Relaxed structures from a DFT study of the aqueous cleavage of the Si-O bond of Si(CH3)2F-OSiH3 (a cluster model of a low-k organosilicate) by H3PO4; 3 further explicit waters

They can include metastable forms and fragments. Learned potentials proposed many of the starting structures.

The reactants' complex (2 C, 1 F, 18 H, 8 O, 1 P and 2 Si atoms, singlet), relaxed in B3LYP-D4 in a continuum of water:
32
pbc="F F F"
C -1.387 -2.555 -1.154
Si 0.396 -2.508 -0.713
C 1.549 -3.488 -1.76
F 0.535 -3.083 0.824
O 0.883 -0.926 -0.593
Si 2.288 -0.078 -0.273
O -1.196 0.848 -0.741
P -1.573 1.374 0.708
O -2.117 0.177 1.552
O -0.23 1.764 1.417
O -2.576 2.457 0.561
O -0.463 -1.333 2.823
O 0.917 3.828 0.414
O -1.491 4.829 -0.347
H -1.74 -3.598 -1.194
H -1.55 -2.097 -2.143
H -1.99 -2.007 -0.413
H 2.581 -3.433 -1.378
H 1.539 -3.104 -2.793
H 1.24 -4.545 -1.781
H 2.098 1.288 -0.8
H 2.52 -0.05 1.188
H 3.42 -0.748 -0.952
H -0.47 0.176 -0.753
H -0.073 -2.01 2.24
H 0.267 2.571 1.017
H -1.435 -0.421 2.022
H 0.291 -0.806 3.133
H -1.977 4.035 -0.017
H 1.426 3.578 -0.373
H 0.112 4.301 0.074
H -1.797 5.563 0.207

The products' complex (2 C, 1 F, 18 H, 8 O, 1 P and 2 Si atoms, singlet), relaxed in B3LYP-D4 in a continuum of water:
32
pbc="F F F"
C -1.957 -0.628 0.576
Si -1.338 -0.493 -1.15
C -2.227 -1.475 -2.424
F -1.372 1.075 -1.588
O 0.838 2.722 0.64
Si -0.465 3.397 1.406
O 2.493 0.213 -1.618
P 1.657 -0.578 -0.57
O 1.448 0.137 0.727
O 2.425 -1.924 -0.459
O 0.274 -0.915 -1.248
O 0.674 -1.413 2.867
O 1.566 -3.478 1.362
O 1.759 2.642 -1.919
H -1.853 -1.667 0.93
H -1.395 0.027 1.257
H -3.023 -0.353 0.619
H -3.29 -1.184 -2.459
H -1.786 -1.318 -3.421
H -2.172 -2.548 -2.182
H -0.41 4.848 1.114
H -1.745 2.837 0.907
H -0.388 3.171 2.872
H 2.197 1.19 -1.777
H 1.029 1.75 0.745
H 2.073 -2.585 0.259
H -0.291 -1.366 2.947
H 0.898 -0.775 2.149
H 0.832 -4.028 1.047
H 1.16 -2.823 1.991
H 1.349 2.821 -1.037
H 1.037 2.72 -2.562

An intermediate (2 C, 1 F, 18 H, 8 O, 1 P and 2 Si atoms, singlet), relaxed in B3LYP-D4 in a continuum of water:
32
pbc="F F F"
C 0.393 -0.866 -2.811
Si 0.033 0.453 -1.538
C 1.313 1.62 -0.842
F -0.64 1.591 -2.659
O -1.479 0.365 -0.728
Si -2.919 1.066 -1.207
O 0.555 -2.306 1.962
P 0.141 -2.098 0.535
O 0.614 -3.413 -0.236
O -1.444 -2.081 0.384
O 0.672 -0.844 -0.125
O -1.165 1.168 2.033
O 0.732 -0.106 3.212
O 2.922 1.033 2.426
H 0.288 -0.49 -3.839
H -0.306 -1.71 -2.683
H 1.41 -1.265 -2.678
H 1.421 2.528 -1.451
H 2.292 1.12 -0.772
H 1.023 1.92 0.178
H -3.917 0.584 -0.222
H -2.854 2.543 -1.142
H -3.319 0.617 -2.559
H 0.692 -1.035 2.756
H 0.412 -3.416 -1.189
H -1.717 -1.213 -0.009
H -1.224 0.835 1.113
H -2.026 0.966 2.432
H 1.605 0.331 2.918
H -0.029 0.429 2.778
H 3.691 0.443 2.483
H 2.83 1.232 1.479

A reactant or product on its own (2 C, 1 F, 8 H, 4 O, 1 P and 1 Si atoms, singlet), relaxed in B3LYP-D4 in a continuum of water:
17
pbc="F F F"
C 1.537 0.75 1.128
Si 0.831 -0.691 0.234
C 1.727 -1.312 -1.242
F 0.653 -1.919 1.287
O -0.74 -0.348 -0.25
P -2.003 0.41 0.265
O -2.234 0.376 1.717
O -3.228 -0.239 -0.495
O -1.763 1.849 -0.355
H 2.55 0.518 1.492
H 1.602 1.618 0.452
H 0.909 1.026 1.99
H 1.807 -0.516 -2
H 1.2 -2.17 -1.689
H 2.745 -1.629 -0.964
H -2.42 2.522 -0.102
H -3.174 -0.245 -1.468
